Relaxed structures from a DFT study of Cl on O's site in amorphous In-Ga-Zn oxide (In:Ga:Zn = 1:1:4)

They can include metastable forms and reference structures, such as a clean host or a free molecule. Learned potentials proposed many of the starting structures, and made any amorphous part.

A periodic cell (ClGa12In12O83Zn48, charge +1), relaxed in r2SCAN:
156
Lattice="12.551 0 0 0 12.551 0 0 0 12.551" pbc="T T T"
O 6.983 9.245 0.027
O 0.667 4.514 0.33
O 0.566 8.798 0.294
O 10.456 6.135 0.498
In 0.199 6.615 0.495
O 8.737 11.876 0.521
In 6.948 5.957 0.599
O 10.3 2.836 0.653
Zn 1.859 10.167 0.715
O 5.584 11.884 0.668
Zn 3.772 0.031 0.783
Zn 2.072 3.269 0.848
Zn 3.898 5.755 0.827
Zn 9.24 1.235 0.916
O 5.51 2.312 0.897
O 0.077 11.437 0.949
O 7.915 4.293 1.343
O 2.741 1.573 1.483
Zn 9.85 4.53 1.519
Zn 1.127 0.429 1.586
O 10.083 9.643 1.648
Zn 9.949 7.717 1.663
O 5.344 6.388 1.883
O 8.082 7.23 1.93
Zn 12.03 9.708 1.862
O 2.754 11.298 1.942
Ga 6.917 2.919 1.976
O 3.184 4.369 1.969
Zn 6.955 8.865 2.043
O 11.973 7.556 2.25
Ga 9.161 11.114 2.174
O 7.771 1.303 2.315
Zn 6.408 12.338 2.391
In 4.182 2.504 2.712
O 7.491 10.704 2.933
O 10.006 12.54 2.975
O 4.902 0.542 3.313
O 0.894 0.619 3.537
O 5.915 3.413 3.45
Zn 2.33 4.923 3.538
O 10.02 4.913 3.458
O 5.754 8.445 3.517
Zn 8.386 6.175 3.604
Ga 5.393 6.616 3.701
Zn 11.709 12.434 3.723
O 0.052 10.544 3.826
In 11.52 6.415 3.871
In 2.073 11.186 3.859
Zn 8.688 0.897 4.116
O 0.655 5.32 4.292
O 9.751 7.426 4.291
O 2.986 3.117 4.397
Zn 4.603 9.489 4.461
O 3.724 6.156 4.569
O 6.83 5.962 4.653
O 2.772 9.371 4.698
Zn 1.884 1.635 4.855
Zn 7.217 10.607 4.923
Zn 9.721 3.717 4.996
Ga 4.743 0.183 5.087
O 8.361 2.411 5.183
Zn 6.464 2.838 5.196
O 2.913 12.46 5.346
O 11.534 2.923 5.356
Zn 2.659 7.607 5.44
O 5.332 10.999 5.398
Ga 9.371 8.544 5.639
O 10.36 10.044 5.58
Ga 12.134 10.395 5.618
O 8.199 12.156 5.578
Zn 3.825 4.376 5.662
Cl 0.092 7.947 5.695
O 11.411 12.404 5.769
O 7.617 9.026 5.927
O 5.645 1.332 6.137
In 0.288 4.354 6.085
Ga 11.848 1.48 6.466
O 5.535 4.117 6.549
Zn 7.114 5.353 6.462
Zn 9.719 11.604 6.576
O 1.146 1.493 6.719
O 8.973 4.577 6.703
O 2.205 4.252 6.84
Zn 7.222 0.576 6.982
O 0.713 10.681 7.09
Zn 1.981 12.249 7.122
O 9.451 7.823 7.308
Zn 4.768 10.641 7.306
O 2.499 7.459 7.372
O 5.223 8.778 7.387
O 11.816 5.377 7.523
Zn 10.005 6.022 7.461
Ga 7.011 8.24 7.51
Zn 9.281 3.003 7.877
O 11.046 2.047 8.016
Zn 1.237 8.804 7.984
O 7.017 6.467 8.058
O 6.151 11.854 8.09
Zn 1.997 2.737 8.199
Zn 2.203 5.722 8.176
Ga 4.863 3.839 8.262
O 3.381 11.69 8.332
O 8.303 1.325 8.412
O 10.135 11.077 8.411
O 3.861 2.328 8.488
Zn 4.211 7.582 8.47
O 4.094 5.501 8.716
O 11.989 8.925 8.833
Zn 12.075 10.983 8.76
Zn 4.72 0.615 8.885
In 9.862 8.907 9.02
O 7.569 9.114 9.137
Ga 6.708 10.776 9.449
Zn 9.349 0.015 9.517
O 1.078 1.603 9.527
O 1.29 4.65 9.461
Zn 8.086 5.603 9.509
O 9.977 6.414 9.527
In 11.842 5.326 9.642
Ga 11.811 1.873 9.683
O 8.765 3.805 9.651
O 6.005 3.886 9.725
Zn 7.343 2.359 9.821
O 2.189 8.87 9.788
Zn 5.3 5.721 10.298
O 4.95 7.617 10.349
In 2.975 10.825 10.285
O 5.188 10.609 10.421
O 0.557 11.047 10.423
O 5.725 1.246 10.486
O 8 11.507 10.539
O 10.912 0.53 10.56
O 11.41 3.449 10.603
In 0.165 8.904 10.801
Zn 6.745 8.223 10.857
O 12.379 6.819 11
Ga 1.99 1.489 11.127
O 10.017 8.966 11.12
Zn 1.96 4.906 11.208
Zn 9.528 3.15 11.315
O 7.74 6.564 11.274
Zn 3.231 7.948 11.282
O 3.048 0.05 11.437
Zn 9.8 6.979 11.429
In 5.027 2.978 11.538
O 2.904 3.099 11.499
O 8.134 1.869 11.738
Zn 12.152 12.164 11.774
In 6.931 0.202 11.908
Zn 8.801 10.192 11.995
O 5.26 5.019 12.1
O 3.374 9.686 12.166
O 0.558 1.417 12.349
O 2.488 6.46 12.255
Zn 5.246 10.136 12.34
Zn 12.047 3.048 12.486

A periodic cell (ClGa12In12O83Zn48, charge +1), relaxed in HSE06:
156
Lattice="12.551 0 0 0 12.551 0 0 0 12.551" pbc="T T T"
O 6.955 9.237 0.026
O 0.661 4.526 0.34
O 0.554 8.801 0.295
O 10.444 6.139 0.49
In 0.185 6.619 0.49
O 8.725 11.871 0.522
O 10.297 2.842 0.646
In 6.942 5.949 0.609
O 5.586 11.899 0.65
Zn 1.853 10.183 0.7
Zn 3.768 0.036 0.775
Zn 2.073 3.273 0.847
Zn 3.895 5.749 0.843
Zn 9.231 1.24 0.916
O 5.505 2.324 0.897
O 0.09 11.442 0.938
O 7.901 4.288 1.337
O 2.746 1.578 1.484
Zn 9.837 4.532 1.517
Zn 1.127 0.439 1.584
Zn 9.946 7.715 1.649
O 10.076 9.642 1.673
Zn 12.015 9.718 1.836
O 5.351 6.388 1.886
O 8.084 7.224 1.936
O 2.756 11.299 1.942
Ga 6.909 2.917 1.977
O 3.171 4.366 1.979
Zn 6.952 8.856 2.047
O 11.968 7.534 2.243
Ga 9.153 11.118 2.172
O 7.766 1.307 2.311
Zn 6.407 12.341 2.374
In 4.178 2.507 2.709
O 7.489 10.707 2.933
O 10.006 12.535 2.971
O 4.904 0.549 3.302
O 5.905 3.402 3.445
O 0.886 0.616 3.528
O 10.025 4.916 3.453
O 5.744 8.437 3.514
Zn 2.33 4.919 3.556
Zn 8.391 6.189 3.618
Ga 5.393 6.612 3.703
Zn 11.704 12.424 3.74
O 0.058 10.546 3.834
In 2.065 11.183 3.84
In 11.518 6.405 3.857
Zn 8.686 0.89 4.116
O 0.646 5.329 4.305
O 2.99 3.11 4.397
O 9.77 7.392 4.353
Zn 4.6 9.505 4.436
O 3.725 6.152 4.572
O 6.827 5.959 4.652
O 2.77 9.37 4.663
Zn 1.886 1.623 4.842
Zn 7.229 10.599 4.93
Zn 9.735 3.72 5.002
Ga 4.746 0.175 5.067
O 8.37 2.419 5.161
Zn 6.471 2.829 5.186
O 2.918 12.44 5.321
O 11.559 2.938 5.373
Zn 2.654 7.614 5.433
O 5.337 10.997 5.388
O 10.376 10.036 5.593
Ga 12.147 10.372 5.616
O 8.209 12.15 5.585
Zn 3.83 4.367 5.667
Cl 0.1 7.949 5.682
Ga 9.391 8.538 5.672
O 11.417 12.413 5.775
O 7.637 9.019 5.938
O 5.652 1.318 6.113
In 0.281 4.385 6.098
Ga 11.862 1.486 6.466
Zn 7.119 5.353 6.464
O 5.542 4.106 6.556
Zn 9.741 11.605 6.572
O 1.156 1.462 6.71
O 8.986 4.58 6.707
O 2.191 4.234 6.84
Zn 7.219 0.567 6.979
O 0.709 10.666 7.088
Zn 1.993 12.213 7.093
O 9.47 7.843 7.347
Zn 4.78 10.642 7.301
O 2.499 7.454 7.367
O 5.234 8.78 7.393
O 11.827 5.397 7.535
Zn 10.008 6.029 7.479
Ga 7.017 8.245 7.519
Zn 9.285 3.002 7.888
O 11.058 2.049 8.011
Zn 1.228 8.787 7.988
O 7.037 6.473 8.054
O 6.149 11.855 8.095
Zn 2.023 2.686 8.155
Zn 2.218 5.705 8.173
Ga 4.876 3.836 8.268
O 3.378 11.679 8.331
O 8.299 1.322 8.409
O 10.138 11.08 8.418
O 3.883 2.321 8.474
Zn 4.219 7.574 8.457
O 4.107 5.495 8.705
Zn 12.081 10.972 8.762
Zn 4.718 0.604 8.901
O 11.985 8.925 8.859
In 9.861 8.943 9.033
O 7.56 9.125 9.141
Zn 9.352 0.021 9.524
O 1.083 1.633 9.531
O 1.285 4.705 9.488
Zn 8.087 5.593 9.519
O 9.98 6.371 9.54
Ga 6.7 10.779 9.451
Ga 11.818 1.89 9.678
O 8.749 3.788 9.654
O 5.995 3.882 9.74
In 11.85 5.34 9.651
Zn 7.338 2.353 9.823
O 2.188 8.876 9.788
Zn 5.281 5.717 10.311
O 4.941 7.613 10.345
In 2.973 10.828 10.279
O 5.176 10.616 10.41
O 0.565 11.039 10.423
O 10.927 0.543 10.549
O 5.718 1.255 10.503
O 7.983 11.519 10.538
O 11.41 3.46 10.593
In 0.204 8.899 10.8
Zn 6.74 8.21 10.852
O 12.362 6.838 11.011
Ga 1.993 1.505 11.126
O 9.955 8.96 11.114
Zn 1.956 4.919 11.23
Zn 9.529 3.144 11.309
O 7.715 6.548 11.284
Zn 3.236 7.956 11.288
O 3.032 0.053 11.425
Zn 9.787 6.978 11.417
In 5.025 2.984 11.548
O 2.912 3.106 11.504
O 8.14 1.853 11.735
Zn 12.175 12.178 11.759
In 6.929 0.211 11.902
Zn 8.752 10.193 11.992
O 5.253 5.017 12.109
O 3.364 9.703 12.152
O 0.567 1.438 12.349
O 2.488 6.476 12.272
Zn 5.237 10.154 12.326
Zn 12.04 3.063 12.474

A periodic cell (ClGa12In12O83Zn48, charge -1), relaxed in r2SCAN:
156
Lattice="12.551 0 0 0 12.551 0 0 0 12.551" pbc="T T T"
O 7.016 9.22 0.04
O 0.716 4.403 0.132
O 0.62 8.75 0.364
O 8.669 11.975 0.541
O 10.306 2.821 0.634
In 6.992 5.96 0.594
O 10.482 6.098 0.586
Zn 3.954 5.714 0.741
In 0.238 6.526 0.725
O 5.558 11.857 0.67
Zn 3.74 12.54 0.726
Zn 2.084 3.221 0.782
Zn 2.019 9.879 0.849
Zn 9.202 1.284 0.902
O 5.544 2.221 0.866
O 12.301 11.523 1.095
O 7.911 4.244 1.263
O 2.723 1.509 1.438
O 9.849 9.702 1.446
Zn 9.848 4.496 1.543
Zn 1.083 0.361 1.561
O 3.338 4.246 1.811
O 5.358 6.364 1.847
Zn 9.871 7.723 1.761
Zn 11.903 9.728 1.773
O 2.631 11.292 1.887
Ga 6.898 2.92 1.962
O 8.046 7.213 2.003
Zn 6.971 8.88 2.061
Ga 9.108 11.19 2.181
O 11.691 7.845 2.334
O 7.766 1.323 2.357
Zn 6.387 12.371 2.382
O 0.835 5.852 2.637
In 4.157 2.454 2.679
O 7.451 10.74 2.959
O 9.975 12.523 3.076
O 4.86 0.51 3.324
Zn 2.341 4.975 3.288
O 5.881 3.392 3.425
O 9.967 4.889 3.433
O 0.904 0.659 3.521
O 5.713 8.44 3.474
Zn 8.423 6.16 3.693
Ga 5.383 6.611 3.663
Zn 11.726 12.43 3.706
In 11.678 6.35 3.827
O 0.085 10.616 3.932
In 2.081 11.239 3.876
Zn 8.697 0.946 4.17
O 2.89 3.205 4.279
O 9.814 7.329 4.413
O 3.681 6.183 4.494
Zn 4.684 9.509 4.522
O 6.798 5.968 4.661
O 2.839 9.434 4.675
Zn 1.83 1.719 4.857
Zn 9.739 3.751 5.015
Zn 7.259 10.655 4.956
Ga 4.738 0.2 5.116
O 8.339 2.461 5.212
Zn 6.445 2.882 5.184
O 11.533 2.949 5.348
Zn 2.654 7.66 5.389
O 5.366 11.035 5.445
O 2.912 12.515 5.364
Zn 3.702 4.433 5.599
O 8.226 12.187 5.637
Cl 0.202 8.075 5.716
Ga 9.424 8.537 5.653
O 10.406 10.038 5.694
Ga 12.165 10.496 5.707
In 0.143 4.701 5.84
O 11.423 12.433 5.809
O 7.654 9.037 5.885
O 5.659 1.357 6.137
Ga 11.858 1.546 6.46
O 5.444 4.143 6.482
Zn 7.073 5.349 6.478
Zn 9.749 11.629 6.63
O 1.149 1.506 6.718
O 2.059 4.309 6.726
O 8.937 4.608 6.727
Zn 7.213 0.597 7.014
O 0.729 10.745 7.202
Zn 1.99 12.31 7.163
O 2.565 7.49 7.348
O 5.3 8.775 7.345
Zn 4.79 10.626 7.345
O 9.354 7.824 7.353
Zn 10.03 6.039 7.464
Ga 7.109 8.243 7.498
O 11.78 5.327 7.621
Zn 9.286 3.033 7.889
O 11.002 2.014 8.016
Zn 1.262 8.806 7.997
Zn 1.894 2.832 8.147
Zn 2.168 5.737 8.089
O 6.981 6.468 8.083
O 6.16 11.858 8.119
Ga 4.791 3.789 8.19
O 8.304 1.333 8.435
O 3.769 2.292 8.39
Zn 4.328 7.489 8.361
O 3.386 11.662 8.351
O 10.146 11.058 8.462
O 4.065 5.468 8.66
Zn 4.667 0.614 8.904
O 12.022 8.883 8.872
Zn 12.084 10.965 8.851
In 9.896 8.882 9.062
O 7.598 9.119 9.15
O 1.313 4.646 9.41
Zn 9.327 -0.001 9.542
O 1.051 1.59 9.486
Zn 8.143 5.675 9.524
Ga 6.727 10.773 9.472
O 5.944 3.815 9.642
O 10.006 6.474 9.567
Ga 11.784 1.843 9.669
O 8.736 3.85 9.654
In 11.866 5.324 9.703
Zn 7.329 2.373 9.805
O 2.176 8.844 9.819
Zn 5.342 5.665 10.217
O 5.024 7.567 10.272
In 2.975 10.766 10.307
O 5.192 10.557 10.415
O 5.704 1.215 10.473
O 0.535 10.987 10.532
O 10.904 0.498 10.558
O 11.377 3.42 10.58
O 8.002 11.488 10.584
Zn 6.787 8.203 10.852
In 0.164 8.833 10.87
Ga 1.978 1.442 11.073
O 10.115 8.979 11.149
Zn 1.983 4.869 11.162
O 12.341 6.77 11.162
Zn 3.307 7.881 11.196
Zn 9.504 3.186 11.313
O 7.822 6.592 11.307
O 3.058 0.012 11.381
O 2.936 3.026 11.421
In 5.037 2.953 11.533
Zn 9.951 6.979 11.502
O 8.104 1.896 11.697
Zn 12.081 12.117 11.832
In 6.915 0.211 11.916
O 5.355 4.989 12.035
Zn 8.875 10.152 12.12
O 2.577 6.412 12.167
O 3.458 9.585 12.181
O 0.56 1.33 12.303
Zn 5.302 10.103 12.335
Zn 12.05 2.974 12.45

A periodic cell (ClGa12In12O83Zn48, charge -1), relaxed in HSE06:
156
Lattice="12.551 0 0 0 12.551 0 0 0 12.551" pbc="T T T"
O 6.994 9.213 0.036
O 0.714 4.402 0.135
O 0.615 8.739 0.364
O 8.656 11.975 0.542
O 10.303 2.828 0.63
In 6.993 5.948 0.601
O 10.48 6.105 0.578
Zn 3.966 5.701 0.742
In 0.208 6.519 0.729
O 5.558 11.872 0.653
Zn 3.73 12.537 0.724
Zn 2.091 3.221 0.776
Zn 2.023 9.869 0.847
Zn 9.19 1.292 0.904
O 5.538 2.232 0.864
O 12.306 11.515 1.091
O 7.903 4.24 1.271
O 2.726 1.509 1.44
O 9.832 9.704 1.449
Zn 9.841 4.501 1.548
Zn 1.08 0.36 1.565
Zn 11.881 9.717 1.737
O 3.334 4.244 1.812
O 5.368 6.365 1.844
Zn 9.868 7.721 1.761
O 2.622 11.287 1.894
Ga 6.888 2.917 1.962
O 8.047 7.206 2.001
Zn 6.971 8.87 2.059
Ga 9.098 11.196 2.177
O 11.683 7.84 2.342
O 7.76 1.326 2.353
Zn 6.383 12.374 2.37
O 0.816 5.845 2.62
In 4.15 2.457 2.676
O 7.45 10.744 2.962
O 9.972 12.518 3.073
O 4.86 0.516 3.317
Zn 2.34 4.994 3.276
O 5.87 3.381 3.419
O 9.973 4.903 3.433
O 0.893 0.661 3.516
O 5.708 8.437 3.468
Zn 8.429 6.18 3.703
Ga 5.385 6.611 3.659
Zn 11.719 12.421 3.726
In 11.681 6.347 3.83
In 2.069 11.24 3.871
O 0.091 10.628 3.964
Zn 8.69 0.938 4.171
O 2.888 3.202 4.271
O 9.825 7.327 4.444
O 3.679 6.186 4.483
Zn 4.674 9.525 4.487
O 2.834 9.43 4.637
O 6.794 5.97 4.656
Zn 1.826 1.717 4.847
Zn 9.751 3.756 5.014
Zn 7.266 10.647 4.963
Ga 4.736 0.194 5.101
O 8.344 2.471 5.189
Zn 6.446 2.873 5.175
O 2.912 12.501 5.349
O 11.55 2.965 5.364
Zn 2.642 7.667 5.382
O 5.364 11.032 5.433
Zn 3.703 4.429 5.588
O 8.23 12.182 5.645
Cl 0.205 8.092 5.728
Ga 9.443 8.536 5.679
O 10.416 10.039 5.71
Ga 12.169 10.499 5.726
O 11.423 12.446 5.821
In 0.136 4.722 5.85
O 7.674 9.034 5.902
O 5.662 1.344 6.117
Ga 11.867 1.556 6.465
O 5.447 4.138 6.482
Zn 7.077 5.353 6.476
Zn 9.76 11.631 6.635
O 1.154 1.5 6.714
O 2.05 4.312 6.713
O 8.948 4.61 6.732
Zn 7.207 0.589 7.013
O 0.723 10.749 7.217
Zn 1.997 12.303 7.152
O 2.565 7.491 7.344
Zn 4.797 10.632 7.34
O 9.385 7.838 7.38
O 5.308 8.781 7.357
Zn 10.042 6.041 7.472
Ga 7.109 8.252 7.509
O 11.8 5.346 7.631
Zn 9.288 3.032 7.899
O 11.011 2.017 8.017
Zn 1.257 8.803 7.995
Zn 1.905 2.828 8.14
Zn 2.178 5.727 8.08
O 7.004 6.477 8.074
O 6.156 11.858 8.125
Ga 4.799 3.791 8.188
O 8.3 1.33 8.434
O 3.779 2.297 8.38
Zn 4.331 7.488 8.354
O 3.384 11.66 8.354
O 10.147 11.055 8.474
O 4.073 5.467 8.651
Zn 4.661 0.613 8.914
O 12.023 8.88 8.9
Zn 12.085 10.954 8.869
In 9.9 8.9 9.072
O 7.595 9.129 9.152
O 1.314 4.659 9.415
O 1.052 1.602 9.494
Zn 8.149 5.667 9.527
Ga 6.72 10.774 9.474
Zn 9.329 -0.001 9.552
O 5.934 3.809 9.647
O 10.016 6.44 9.579
Ga 11.789 1.85 9.668
O 8.725 3.837 9.658
In 11.876 5.325 9.706
Zn 7.324 2.369 9.806
O 2.187 8.852 9.816
Zn 5.317 5.657 10.231
O 5.029 7.561 10.266
In 2.978 10.768 10.305
O 5.182 10.557 10.403
O 5.699 1.22 10.486
O 0.541 10.966 10.544
O 10.917 0.502 10.551
O 11.377 3.424 10.572
O 7.984 11.498 10.585
Zn 6.792 8.191 10.846
In 0.211 8.811 10.867
Ga 1.978 1.447 11.076
O 10.061 8.966 11.143
Zn 1.973 4.877 11.171
O 12.363 6.763 11.164
Zn 3.325 7.891 11.196
Zn 9.505 3.179 11.309
O 7.805 6.574 11.315
O 3.044 0.008 11.374
O 2.942 3.022 11.423
In 5.034 2.951 11.536
Zn 9.93 6.979 11.493
O 8.105 1.886 11.697
Zn 12.102 12.118 11.826
In 6.915 0.217 11.911
O 5.365 4.974 12.04
Zn 8.844 10.146 12.127
O 2.61 6.412 12.153
O 3.453 9.597 12.173
O 0.565 1.339 12.306
Zn 5.298 10.121 12.321
Zn 12.045 2.977 12.441
